Relaxed structures: amorphous SiO2/HfO2 with an oxide layer of 75% Sc and 25% Te

Each slab has the added oxide between SiO2 below and HfO2 above. Learned potentials melted, quenched and relaxed it. DFT then relaxed only its middle, for up to 12 steps.

A slab (Hf24O109Sc6Si24Te2), relaxed in r2SCAN:
165
Lattice="10.5 0 0 0 10.5 0 0 0 29" pbc="T T F"
O 9.89 1.242 5.228
O 2.17 0.05 5.268
O 4.675 0.869 5.294
O 7.197 1.579 5.471
O 4.207 8.718 5.63
O 5.341 3.475 5.749
Si 0.76 0.581 5.921
Si 3.661 10.243 5.898
Si 5.706 1.906 6.013
O 4.379 6.017 6.008
O 2.787 3.875 6.11
Si 8.631 1.666 6.221
Si 4.265 4.461 6.463
Si 4.683 7.5 6.62
O 0.191 9.733 6.628
O 1.183 1.843 6.846
O 8.65 3.185 6.81
O 0.354 4.46 6.779
O 6.298 7.531 6.882
Si 1.56 3.396 7.058
O 8.454 5.859 7.185
Si 9.352 4.511 7.414
O 8.646 0.603 7.463
O 3.704 10.429 7.523
O 5.608 1.663 7.63
Si 7.62 7.162 7.769
O 8.622 8.437 7.766
Si 9.533 9.768 7.77
O 3.813 7.754 7.976
O 4.452 4.374 8.087
Si 4.726 0.668 8.554
O 2.054 3.38 8.603
O 9.582 4.357 9.01
O 10.302 10.076 9.142
Si 3.29 4.27 9.204
O 7.015 6.739 9.244
O 5.69 10.003 9.183
O 2.575 5.716 9.301
Si 3.182 7.208 9.345
O 3.868 1.321 9.762
O 2.011 8.1 9.979
O 4.479 7.091 10.271
O 4.175 3.895 10.52
Si 9.814 5.033 10.482
O 0.061 6.47 10.499
Si 6.036 6.927 10.519
Si 0.171 10.319 10.677
Si 5.665 9.764 10.796
O 1.667 0.404 10.931
Si 3.262 0.603 11.113
O 8.392 5.178 11.23
Si 0.971 7.638 11.18
O 6.444 8.363 11.194
O 4.084 9.692 11.232
O 9.62 0.837 11.361
O 0.255 4.079 11.448
O 10.461 8.9 11.412
O 6.329 0.523 11.493
O 5.932 5.687 11.618
Si 4.864 4.4 11.896
O 3.57 1.426 12.481
O 1.726 7.464 12.569
O 3.567 4.822 12.746
O 5.934 3.488 12.773
Si 9.384 1.139 12.928
Si 10.304 3.913 12.995
Sc 7.641 5.122 12.986
O 9.128 2.743 13.065
Sc 6.021 1.343 13.207
O 8.006 0.578 13.559
Te 7.707 8.859 13.633
O 9.507 5.127 13.684
O 0.143 0.536 13.796
O 0.995 3.276 13.91
O 5.994 9.633 13.924
Sc 2.3 1.519 14.086
O 7.045 6.946 14.108
Si 3.192 4.703 14.328
Sc 2.28 7.647 14.46
O 2.062 5.747 14.712
O 3.355 3.128 14.813
O 4.581 5.189 15.05
O 2.982 10.406 14.96
O 5.492 1.389 15.237
O 4.169 7.906 15.162
O 8.789 9.097 15.17
Hf 4.79 9.905 15.647
Hf 5.74 6.708 15.746
Hf 10.455 10.055 15.725
Sc 5.165 3.325 15.868
O 1.133 8.544 15.943
Te 0.067 3.214 15.976
O 0.779 1.481 16.121
O 6.635 4.811 16.303
O 6.366 8.565 16.33
O 1.596 4.054 16.635
O 4.658 9.941 17.726
O 10.164 9.907 17.715
O 4.768 3.512 17.807
O 10.051 3.504 17.875
O 5.06 6.639 17.851
O 10.272 6.622 18.025
O 2.323 6.653 17.978
O 7.473 6.751 18.136
Sc 1.035 8.249 18.103
O 7.273 0.063 18.257
O 7.276 2.829 18.345
Hf 6.489 4.907 18.337
Hf 1.093 5.09 18.309
Hf 6.463 8.567 18.336
Si 6.86 1.418 19.045
O 2.866 1.468 19.319
Hf 3.768 6.724 19.395
O 2.647 8.641 19.388
Hf 3.848 3.16 19.529
Hf 8.977 6.75 19.545
Hf 3.781 10.23 19.502
Hf 9.29 10.229 19.535
Hf 9.132 3.124 19.615
O 2.68 4.771 19.554
O 8.009 4.888 19.706
O 7.995 8.584 19.705
O 5.414 1.431 19.832
O 5.177 8.429 19.942
O 10.434 1.442 19.969
O 10.499 4.873 20.028
O 5.213 4.977 19.979
O 10.488 8.476 19.958
O 7.997 1.394 20.193
O 4.12 3.187 21.64
O 9.371 3.181 21.636
O 4.113 6.696 21.643
O 9.365 6.691 21.636
O 4.111 10.194 21.64
O 9.362 10.191 21.634
O 1.399 3.188 21.828
O 6.648 3.189 21.828
O 1.391 6.691 21.835
O 6.64 6.692 21.837
O 1.389 10.192 21.834
O 6.639 10.19 21.836
Hf 0.277 1.44 22.12
Hf 5.527 1.441 22.123
Hf 0.282 4.936 22.119
Hf 5.531 4.938 22.124
Hf 0.276 8.441 22.121
Hf 5.524 8.442 22.129
Hf 2.864 3.188 23.222
Hf 8.116 3.186 23.219
Hf 2.862 6.691 23.225
Hf 8.115 6.689 23.221
Hf 2.86 10.192 23.225
Hf 8.112 10.189 23.221
O 1.713 1.444 23.649
O 4.155 1.441 23.597
O 6.965 1.442 23.649
O 9.405 1.435 23.594
O 1.718 4.938 23.648
O 4.159 4.94 23.593
O 6.971 4.937 23.649
O 9.41 4.935 23.587
O 1.713 8.441 23.648
O 4.154 8.446 23.601
O 9.406 8.441 23.591
O 6.966 8.44 23.651

A slab (Hf24O109Sc6Si24Te2), relaxed in r2SCAN:
165
Lattice="10.5 0 0 0 10.5 0 0 0 29" pbc="T T F"
O 2.688 8.373 5.305
O 5.634 8.903 5.344
O 8.114 7.74 5.402
O 8.917 5.226 5.637
O 0.233 7.231 5.626
O 9.83 2.774 5.849
O 2.514 5.866 5.974
Si 4.132 8.754 6.006
O 1.936 1.716 6.125
O 7.098 3.295 6.053
Si 9.237 6.753 6.065
Si 7.04 8.724 6.149
Si 1.753 7.309 6.152
O 4.581 2.198 6.314
O 4.945 4.82 6.295
Si 8.638 3.799 6.35
O 7.721 10.191 6.368
O 3.812 10.216 6.614
O 10.269 0.332 6.721
Si 0.407 1.832 6.676
Si 5.612 3.394 6.718
Si 3.354 1.25 6.826
Si 3.883 5.871 6.87
O 4.424 7.41 6.895
Si 8.854 0.055 7.48
O 9.16 6.843 7.688
O 6.888 8.104 7.67
O 1.863 7.658 7.772
O 8.757 3.938 7.977
O 0.353 2.418 8.215
O 8.46 1.379 8.33
O 5.71 3.415 8.323
O 3.043 1.366 8.394
O 3.432 5.638 8.425
Si 8.254 7.881 8.542
O 9.001 9.326 8.525
Si 9.342 2.672 8.808
Si 2.546 6.866 9.05
O 3.574 7.939 9.679
Si 5.695 2.935 9.891
Si 3.01 1.479 9.986
O 1.346 6.491 10.03
O 7.952 7.39 10.02
O 4.202 2.526 10.334
O 6.548 1.601 10.373
O 9.345 2.801 10.41
O 5.471 9.724 10.391
O 3.007 10.45 10.497
O 1.752 2.158 10.73
Si 3.965 9.141 10.669
O 6.244 4.182 10.776
Si 6.028 0.403 11.367
O 9.479 0.333 11.515
O 9.668 5.995 11.471
Si 0.79 6.093 11.491
Si 8.397 6.979 11.506
O 1.301 4.576 11.683
Si 9.427 1.943 11.784
Si 1.573 3.033 12.075
Si 6.129 4.97 12.183
O 7.122 6.254 12.189
O 3.842 8.61 12.155
O 8.897 8.28 12.339
O 4.574 5.416 12.383
O 7.111 10.127 12.398
O 5.028 0.83 12.548
O 1.342 7.056 12.649
Si 8.723 9.867 12.601
O 8.088 2.179 12.658
O 0.174 2.446 12.7
O 2.769 3.097 13.153
O 6.548 4.067 13.466
Te 3.154 5.142 13.647
Sc 2.61 8.388 13.597
Si 7.504 2.863 13.989
O 9.182 10.283 14.071
Sc 5.613 10.369 14.168
O 3.554 6.921 14.589
O 3.978 9.471 14.72
O 6.456 1.854 14.838
O 8.669 3.396 14.939
O 4.295 4.477 14.957
O 1.01 8.569 15.15
O 6.411 8.768 15.632
Te 10.314 7.16 15.668
Sc 10.259 10.335 15.712
O 0.798 1.566 15.819
Hf 4.887 2.886 15.857
Sc 10.406 3.327 15.894
O 1.112 4.997 15.853
Sc 4.589 8.03 15.939
O 3.693 1.447 16.169
O 9.232 8.587 16.357
O 9.123 0.407 17.36
O 6.284 3.193 17.352
O 3.734 3.725 17.435
O 6.122 6.675 17.356
O 0.793 7.056 17.356
Hf 7.344 8.358 17.415
Hf 2.156 1.428 17.484
O 8.726 6.474 17.45
O 3.408 6.83 17.535
O 3.838 9.579 17.469
O 1.148 10.127 17.527
O 8.978 3.299 17.598
Hf 2.145 5.078 17.649
O 1.206 3.228 17.688
O 6.586 10.334 17.715
Sc 7.461 4.969 17.931
Hf 7.548 1.583 17.974
Hf 2.223 8.492 18.104
Hf 4.983 10.22 19.048
Hf 4.796 3.29 19.127
O 0.712 5.171 19.114
Hf 4.857 6.681 19.09
Hf 9.92 6.813 19.106
Hf 10.109 10.287 19.084
O 3.449 1.465 19.238
Hf 10.232 3.283 19.182
O 5.961 8.408 19.156
O 0.71 1.459 19.278
O 5.973 4.961 19.315
O 8.664 8.557 19.302
O 5.986 1.605 19.351
O 0.704 8.498 19.458
O 8.683 1.53 19.614
O 3.396 5.031 19.555
O 8.698 5.033 19.596
O 3.449 8.45 19.662
O 4.552 3.269 21.213
O 9.803 3.261 21.215
O 4.559 6.761 21.213
O 9.807 6.764 21.213
O 4.557 10.259 21.216
O 9.806 10.261 21.215
O 2.027 3.262 21.41
O 7.277 3.263 21.41
O 2.033 6.765 21.405
O 7.282 6.764 21.412
O 2.031 10.263 21.411
O 7.281 10.262 21.407
Hf 3.143 1.513 21.7
Hf 8.395 1.513 21.699
Hf 3.146 5.014 21.697
Hf 8.394 5.013 21.699
Hf 3.15 8.514 21.699
Hf 8.399 8.513 21.7
Hf 0.557 3.261 22.799
Hf 5.807 3.263 22.797
Hf 0.564 6.763 22.794
Hf 5.811 6.763 22.799
Hf 0.561 10.261 22.799
Hf 5.814 10.261 22.797
O 1.707 1.512 23.226
O 4.517 1.518 23.168
O 6.957 1.511 23.222
O 9.766 1.514 23.172
O 1.708 5.013 23.22
O 4.514 5.016 23.174
O 6.956 5.012 23.223
O 9.767 5.016 23.17
O 1.714 8.511 23.222
O 4.523 8.512 23.173
O 6.964 8.514 23.224
O 9.773 8.514 23.173

A slab (Hf24O109Sc6Si24Te2), relaxed in r2SCAN:
165
Lattice="10.5 0 0 0 10.5 0 0 0 29" pbc="T T F"
O 8.064 9.692 5.225
O 6.904 7.275 5.467
O 8.141 2.042 5.666
O 1.685 6.778 5.736
O 9.667 7.594 5.741
O 1.143 9.414 5.73
O 4.306 6.373 5.863
Si 8.178 8.204 5.931
O 1.596 1.596 6.044
O 2.412 4.269 6.104
Si 8.206 0.493 6.22
Si 0.683 7.931 6.264
O 10.346 3.455 6.419
Si 2.838 5.842 6.39
Si 5.647 7.048 6.519
Si 0.858 0.258 6.612
O 9.749 0.4 6.734
Si 1.409 3.101 6.677
Si 8.802 3.103 6.743
O 8.108 4.556 6.918
O 5.395 8.51 7.248
O 6.993 0.261 7.315
O 7.948 8.412 7.551
O 6.148 6.028 7.667
O 0.767 7.976 7.894
O 2.857 6.079 7.984
Si 6.639 9.309 7.983
O 8.52 2.298 8.14
O 1.36 10.481 8.135
Si 7.375 5.182 8.235
O 1.627 2.932 8.264
Si 0.899 9.18 8.985
O 6.852 3.969 9.169
O 8.205 6.152 9.257
O 3.787 1.623 9.529
Si 7.783 2.679 9.542
Si 2.752 2.861 9.484
O 3.704 4.196 9.469
Si 3.28 5.773 9.496
O 6.167 9.188 9.536
O 4.303 7.039 9.608
O 10.072 9.507 9.823
O 2.121 8.939 10.06
O 6.86 1.583 10.252
Si 5.335 7.972 10.345
O 8.992 3.26 10.49
Sc 5.083 0.853 10.735
O 2.29 5.878 10.737
O 1.844 2.839 10.847
Si 7.846 6.633 10.772
O 6.257 6.851 11.044
O 8.236 8.165 11.073
Si 9.744 8.669 11.172
O 0.114 7.355 11.262
O 4.504 9.055 11.275
Si 2.859 9.293 11.439
O 8.457 5.564 11.811
O 2.795 0.297 11.927
Si 9.026 4.044 11.9
Si 1.172 2.868 12.285
O 0.156 4.214 12.319
Sc 1.255 6.212 12.297
O 9.837 9.648 12.448
O 0.203 1.603 12.593
O 5.067 1.624 12.604
O 2.361 8.219 12.597
O 8.194 3.251 12.981
O 5.204 4.71 13.229
Sc 6.269 3.088 13.26
Si 10.379 0.275 13.416
O 2.207 2.929 13.53
Sc 3.457 1.124 13.689
O 2.799 5.814 13.811
O 6.769 9.373 13.826
O 5.127 7.243 13.923
Si 4.408 5.78 14.084
O 0.39 7.378 14.079
O 4.071 9.726 14.249
O 1.207 10.226 14.245
Si 5.34 8.784 14.41
O 9.232 0.621 14.539
Te 1.862 8.358 14.479
O 6.571 2.523 15.155
Sc 2.563 4.052 15.338
Te 7.68 10.334 15.338
O 3.65 2.02 15.545
O 7.49 5.063 15.645
O 4.378 5.278 15.668
O 8.595 8.732 15.79
O 0.953 4.959 15.968
Sc 7.313 7.002 15.966
O 5.723 8.579 15.995
Si 7.147 3.588 16.19
O 8.374 3.05 17.151
Hf 4.306 1.712 17.372
O 5.966 3.628 17.412
O 3.286 3.698 17.439
O 8.771 6.866 17.402
O 3.303 10.379 17.387
O 8.515 0.111 17.514
Hf 10.274 5.366 17.496
O 0.739 7.248 17.519
O 0.51 0.018 17.573
O 5.796 0.237 17.566
O 6.179 6.762 17.608
O 3.57 7.13 17.586
O 0.442 3.367 17.81
Hf 4.558 5.345 17.806
Hf 9.779 8.778 17.803
Hf 4.617 8.892 17.849
Hf 9.823 1.693 18.023
O 3.077 1.773 19.035
Hf 1.962 10.497 19.042
Hf 7.119 0.084 19.089
Hf 7.21 3.431 19.145
Hf 2.007 3.554 19.09
O 8.489 5.031 19.069
Hf 7.454 6.761 19.142
Hf 2.07 7.102 19.08
O 8.335 8.681 19.173
O 3.171 5.313 19.324
O 0.677 5.377 19.379
O 3.136 8.84 19.374
O 5.875 1.832 19.546
O 8.43 1.78 19.453
O 5.9 5.193 19.548
O 0.56 8.795 19.523
O 5.828 8.865 19.478
O 0.624 1.666 19.604
O 1.755 0.02 21.197
O 7.005 0.026 21.204
O 1.755 3.527 21.198
O 7.011 3.523 21.206
O 1.76 7.022 21.197
O 7.011 7.017 21.202
O 4.479 0.025 21.399
O 9.725 0.023 21.389
O 4.481 3.523 21.391
O 9.731 3.527 21.402
O 4.483 7.023 21.399
O 9.732 7.026 21.394
Hf 0.341 1.773 21.677
Hf 5.596 1.775 21.689
Hf 0.346 5.277 21.683
Hf 5.598 5.272 21.685
Hf 0.345 8.776 21.679
Hf 5.593 8.774 21.686
Hf 3.005 0.023 22.784
Hf 8.259 0.022 22.786
Hf 3.008 3.522 22.782
Hf 8.259 3.524 22.792
Hf 3.007 7.022 22.785
Hf 8.261 7.023 22.787
O 1.708 1.773 23.15
O 4.15 1.777 23.21
O 6.961 1.777 23.165
O 9.403 1.768 23.206
O 1.71 5.278 23.16
O 4.152 5.268 23.205
O 6.962 5.273 23.164
O 9.405 5.278 23.21
O 1.712 8.775 23.154
O 4.153 8.772 23.21
O 6.964 8.772 23.156
O 9.406 8.775 23.207

A slab (Hf24O109Sc6Si24Te2), relaxed in r2SCAN:
165
Lattice="10.5 0 0 0 10.5 0 0 0 29" pbc="T T F"
O 3.106 8.949 5.122
O 0.48 10.253 5.152
O 5.95 8.423 5.274
O 4.925 0.256 5.603
O 8.492 9.428 5.71
Si 4.584 9.181 5.8
Si 1.683 9.349 5.846
O 8.967 1.576 5.852
O 7.892 6.78 5.949
Si 9.61 0.079 6.03
Si 7.364 8.308 6.118
O 0.907 7.991 6.239
O 6.48 2.259 6.366
O 8.209 4.13 6.542
O 10.202 5.732 6.661
Si 5.309 1.259 6.807
Si 8.014 2.541 6.774
Si 8.597 5.654 6.893
O 3.987 2.076 7.176
O 2.145 10.183 7.157
Si 0.682 6.831 7.317
O 4.511 8.769 7.394
O 10.131 0.107 7.587
O 2.105 6.207 7.689
O 7.072 8.589 7.701
O 5.833 0.377 8.07
O 1.533 2.036 8.136
Si 1.116 0.447 8.151
O 8.243 2.182 8.346
Si 5.747 9.278 8.34
Si 3.064 2.583 8.374
O 3.358 4.165 8.441
O 8.265 6.064 8.442
O 0.012 7.313 8.722
Si 2.675 5.5 9.009
O 1.161 9.906 9.433
O 3.499 1.813 9.709
O 1.351 4.934 9.824
Si 8.807 2.377 9.856
Si 0.557 8.482 9.865
O 5.545 8.959 9.872
O 9.292 3.964 10.061
O 3.582 6.284 10.086
O 10.218 1.568 10.19
Sc 8.719 6.661 10.184
Si 0.15 4.516 10.829
O 9.793 8.436 10.842
O 7.716 1.829 10.908
O 1.716 7.867 10.855
Si 3.483 1.509 11.276
Si 3.039 7.056 11.431
Si 5.095 9.288 11.378
O 4.235 0.108 11.54
O 10.141 5.888 11.531
O 7.328 7.043 11.463
Si 0.378 1.752 11.719
O 1.949 1.257 11.777
O 0.6 3.371 11.847
O 4.412 2.676 11.903
O 4.215 8.05 11.908
O 6.492 9.411 12.247
Sc 7.797 0.791 12.55
Sc 0.278 7.562 12.612
O 2.427 6.288 12.691
O 9.784 1.174 12.752
Si 7.212 7.957 12.755
Si 5.346 2.848 13.261
O 8.635 8.517 13.343
O 1.049 9.298 13.307
O 6.501 4.043 13.381
O 6.178 1.494 13.465
O 6.282 7.327 13.897
O 8.831 4.942 14.024
O 1.034 4.507 14.184
O 4.201 3.457 14.274
Hf 3 4.975 14.488
Si 7.498 4.263 14.648
O 10.373 6.931 14.632
Si 10.242 5.301 14.746
O 1.519 1.423 14.785
Te 1.782 10.094 14.808
O 7.983 2.843 15.3
Sc 9.08 8.641 15.295
O 3.912 6.435 15.407
O 8.034 0.14 15.546
O 6.871 5.194 15.846
Hf 5.8 6.98 15.78
O 0.267 9.676 15.914
Si 8.435 1.589 16.192
O 10.236 4.648 16.23
O 7.401 8.21 16.216
Sc 1.11 2.77 16.343
O 2.719 4.126 16.336
O 9.945 1.624 16.754
O 5.09 8.842 16.814
Hf 6.959 9.889 17.378
O 7.605 1.499 17.606
O 1.786 1.194 17.703
Te 3.717 9.96 17.697
O 5.286 3.671 17.843
O 5.29 6.242 17.829
O 8.858 6.61 17.899
O 1.804 8.95 17.877
O 8.897 9.501 17.94
O 5.295 0.586 18.009
Hf 3.599 4.9 18.008
O 1.777 6.175 17.964
Hf 0.258 10.256 18.041
Hf 10.367 5.238 18.15
Sc 6.989 4.818 18.278
O 1.005 3.575 18.369
O 8.856 3.935 18.502
O 6.842 8.712 19.088
O 3.834 8.802 19.233
Hf 5.247 2.236 19.354
Hf 8.45 2.197 19.443
Hf 1.791 7.563 19.395
Hf 8.773 7.849 19.396
Hf 1.877 2.192 19.471
O 3.447 3.496 19.457
Hf 5.355 7.411 19.49
O 0.09 8.824 19.618
O 10.425 1.157 19.723
O 6.848 3.436 19.777
O 3.495 0.967 19.881
O 7.02 6.243 19.901
O 0.033 6.294 19.929
O 3.546 6.27 19.858
O 6.965 0.938 19.974
O 1.737 2.155 21.545
O 5.238 2.155 21.549
O 8.738 2.156 21.548
O 1.739 7.407 21.554
O 5.238 7.403 21.552
O 8.742 7.407 21.551
O 1.742 4.88 21.744
O 5.24 4.876 21.745
O 8.741 4.88 21.748
O 1.741 10.128 21.747
O 5.242 10.126 21.743
O 8.74 10.128 21.745
Hf 3.492 0.741 22.029
Hf 6.992 0.743 22.032
Hf 10.49 0.743 22.03
Hf 3.491 5.993 22.034
Hf 6.991 5.992 22.033
Hf 10.491 5.995 22.036
Hf 1.741 3.405 23.131
Hf 5.24 3.404 23.135
Hf 8.741 3.404 23.134
Hf 1.74 8.657 23.139
Hf 5.24 8.655 23.135
Hf 8.74 8.656 23.136
O 3.49 2.109 23.499
O 6.991 2.109 23.506
O 10.49 2.11 23.502
O 3.492 7.36 23.507
O 6.991 7.36 23.505
O 10.489 7.361 23.51
O 10.493 4.55 23.558
O 3.49 4.551 23.559
O 6.989 4.55 23.56
O 3.492 9.802 23.559
O 6.989 9.801 23.559
O 10.49 9.803 23.558

A slab (Hf24O109Sc6Si24Te2), relaxed in r2SCAN:
165
Lattice="10.5 0 0 0 10.5 0 0 0 29" pbc="T T F"
O 5.563 3.87 5.358
O 8.309 4.967 5.372
O 2.836 3.386 5.592
O 0.028 6.51 5.632
O 0.514 9.245 5.747
O 0.252 3.848 5.856
O 1.137 1.319 6.05
Si 7.028 4.199 6.06
Si 9.777 5.136 6.094
Si 4.324 3.213 6.234
O 6.629 0.207 6.252
O 9.182 0.542 6.271
O 7.637 2.713 6.268
Si 1.472 2.885 6.329
O 4.456 1.588 6.363
O 4.326 9.26 6.411
Si 0.607 7.782 6.462
Si 0.201 0.11 6.583
Si 5.103 0.162 6.804
Si 7.81 1.194 6.768
O 2.194 7.564 6.78
O 6.644 5.121 7.355
Si 3.623 8.075 7.351
O 4.559 6.758 7.564
O 4.365 4.037 7.657
O 9.522 5.233 7.681
O 10.154 7.907 7.785
O 1.792 2.909 7.92
Si 5.218 5.362 8.123
O 0.399 10.289 8.204
O 5.194 0.178 8.412
O 7.838 1.337 8.37
O 3.38 8.829 8.776
Si 10.381 8.952 9.017
Si 9.303 4.796 9.233
O 8.826 9.223 9.431
Si 1.327 3.06 9.457
Si 4.688 9.615 9.542
O 8.613 3.346 9.619
Si 7.602 2.082 9.728
O 0.399 4.408 9.704
O 5.281 5.527 9.694
O 6.175 8.989 9.922
O 6.119 2.698 10.029
O 8.706 5.983 10.047
O 0.693 1.731 10.224
O 0.793 8.753 10.33
Si 7.61 9.636 10.388
O 7.629 0.757 10.693
O 2.388 3.268 10.737
O 4.158 10.18 10.954
Si 5.238 5.774 11.299
Si 1.541 2.069 11.624
Si 5.77 2.916 11.584
O 3.965 6.679 11.704
O 4.965 4.27 11.915
Sc 0.713 4.889 11.913
O 6.549 6.396 11.874
O 0.039 6.832 11.86
Si 0.717 8.28 11.904
O 8.002 9.041 11.853
Sc 8.465 6.36 12.027
O 2.392 0.909 12.318
O 4.86 1.803 12.336
Si 3.964 0.431 12.381
O 9.344 4.605 12.424
O 7.108 2.931 12.499
O 2.162 8.197 12.628
O 0.686 2.862 12.717
O 10.349 9.275 12.847
Si 3.025 6.854 13.017
Si 8.836 9.871 13.019
O 8.994 0.934 13.109
O 2.082 5.549 13.14
Sc 9.101 2.877 13.338
O 4.319 10.281 13.796
O 8.391 6.594 14.155
Sc 6.18 3.174 14.317
O 8.003 9.362 14.324
O 3.761 7.025 14.454
O 6.118 5.088 14.678
O 8.018 3.395 14.975
Si 8.236 7.941 15.046
Te 1.142 0.366 15.616
O 9.978 4.991 15.553
Sc 4.758 0.306 15.695
Hf 7.92 5.239 15.838
Hf 4.813 6.035 15.84
O 9.675 8.085 15.789
O 5.797 1.973 15.853
Te 1.219 5.505 15.876
O 6.846 7.478 15.854
O 2.845 1.129 16.047
O 0.175 1.887 16.022
O 3.459 4.578 16.296
O 6.024 4.695 17.197
O 0.885 9.864 17.237
O 1.175 6.788 17.311
O 5.295 9.764 17.299
O 1.167 4.243 17.424
O 8.436 6.556 17.521
O 8.333 1.564 17.581
Hf 3.05 3.01 17.595
O 8.446 4.013 17.609
O 4.825 6.965 17.591
Hf 6.659 2.723 17.837
Hf 9.938 7.993 17.794
O 8.303 9.209 17.763
Sc 6.584 8.035 17.892
Hf 10.061 2.668 17.968
O 4.585 1.901 18.141
O 1.6 1.885 18.351
Hf 4.972 0.094 19.113
Hf 8.284 0.155 19.126
Hf 4.934 5.623 19.139
Hf 1.25 0.095 19.193
Hf 8.363 5.377 19.187
Hf 1.44 5.578 19.201
O 3.203 4.019 19.327
O 6.633 1.32 19.363
O 9.999 1.256 19.412
O 6.668 6.593 19.43
O 10.143 6.576 19.369
O 3.099 6.511 19.494
O 10.227 9.228 19.538
O 3.1 9.829 19.497
O 6.617 3.986 19.586
O 10.132 3.996 19.593
O 6.524 9.299 19.617
O 4.869 10.427 21.25
O 1.373 5.18 21.264
O 4.872 5.179 21.264
O 8.375 5.184 21.27
O 1.365 10.43 21.251
O 8.368 10.431 21.251
O 1.373 7.9 21.448
O 4.871 7.898 21.448
O 1.369 2.653 21.455
O 4.872 2.652 21.453
O 8.371 2.656 21.459
O 8.372 7.903 21.456
Hf 3.121 3.768 21.744
Hf 6.621 3.77 21.749
Hf 3.122 9.016 21.73
Hf 6.62 9.016 21.734
Hf 10.123 9.018 21.732
Hf 10.122 3.771 21.752
Hf 1.368 1.178 22.839
Hf 4.869 1.178 22.837
Hf 8.368 1.178 22.84
Hf 1.375 6.433 22.846
Hf 4.872 6.432 22.847
Hf 8.374 6.435 22.852
O 3.124 5.136 23.219
O 6.622 5.137 23.224
O 10.129 5.137 23.227
O 3.119 10.385 23.202
O 6.618 10.383 23.207
O 10.116 10.383 23.207
O 3.119 2.326 23.268
O 6.618 2.325 23.272
O 10.119 2.325 23.273
O 3.123 7.582 23.267
O 6.62 7.58 23.268
O 10.126 7.581 23.266
